Relaxed structures: P-6m2 WC(11-20) on P63/mmc Pt2B(0001)

1 cell of WC(11-20) on 2 of Pt2B(0001), with [0001] along [11-20]; the film is strained by +3.2% and +0.6% in the plane and −1.1% along its normal. The learned potential PET-MAD placed the film on the substrate, for up to three pairs of terminations. DFT then relaxed up to 6 Å on each side of the interface, with the rest of the substrate held and the rest of the film rigid, and the same atoms of each slab alone.

The interface (6 B, 8 C, 12 Pt and 8 W atoms), relaxed in r2SCAN+rVV10:
34
Lattice="2.9233 0 0 0 5.0633 0 0 0 38.4" pbc="T T F"
Pt 0.002 1.683 6.641
Pt 1.464 4.215 6.641
B 1.467 0.843 7.983
B 0.005 3.375 7.983
Pt 0.003 1.691 9.436
Pt 1.465 4.222 9.436
Pt 1.462 0.844 11.81
Pt 0 3.375 11.81
B 0 1.688 13.196
B 1.462 4.219 13.196
Pt 1.462 0.844 14.582
Pt 0 3.375 14.582
Pt 2.918 1.658 16.894
Pt 1.455 4.186 17.055
B 1.456 0.857 18.249
B 2.916 3.348 18.32
Pt 2.916 1.688 19.623
Pt 1.449 4.265 19.834
W 2.902 2.889 21.931
C 1.441 4.411 21.956
W 2.902 0.331 23.253
C 1.441 1.993 23.284
W 2.902 2.86 24.734
C 1.44 4.549 24.712
W 2.902 0.327 26.148
C 1.44 2.012 26.166
W 2.903 2.859 27.605
C 1.438 4.548 27.597
W 2.903 0.312 29.027
C 1.44 2.013 29.031
W 2.904 2.852 30.522
C 1.441 4.52 30.487
W 2.904 0.441 31.771
C 1.442 1.876 31.769

The strained slab of P-6m2 WC(11-20) alone (8 C and 8 W atoms), relaxed in r2SCAN+rVV10:
16
Lattice="2.9233 0 0 0 5.0633 0 0 0 23.04" pbc="T T F"
W 2.892 2.945 6.608
C 1.43 4.378 6.645
W 2.892 0.307 7.905
C 1.43 1.971 7.908
W 2.892 2.834 9.373
C 1.43 4.526 9.368
W 2.891 0.312 10.796
C 1.43 1.992 10.81
C 1.428 4.531 12.242
W 2.893 2.841 12.25
W 2.892 0.295 13.673
C 1.429 1.996 13.676
C 1.43 4.502 15.133
W 2.893 2.835 15.167
W 2.894 0.423 16.416
C 1.432 1.858 16.415
